Relaxed crystal structures

Fe3Zn10 (Fmm2), relaxed in r2SCAN:
{"group": "Fmm2", "cell": {"a": 12.569, "b": 12.59, "c": 8.918}, "sites": [["Fe", "8c", 0, 0.1631, 0], ["Fe", "8d", 0.1031, 0, 0.0656], ["Fe", "8d", 0.1702, 0, 0.3347], ["Zn", "4a", 0, 0, 0.529], ["Zn", "4a", 0, 0, 0.815], ["Zn", "8c", 0, 0.1035, 0.2721], ["Zn", "8c", 0, 0.1941, 0.7174], ["Zn", "8d", 0.1963, 0, 0.6158], ["Zn", "16e", 0.1256, 0.1771, 0.4752], ["Zn", "16e", 0.178, 0.1295, 0.8646], ["Zn", "16e", 0.1788, 0.1778, 0.1685]]}
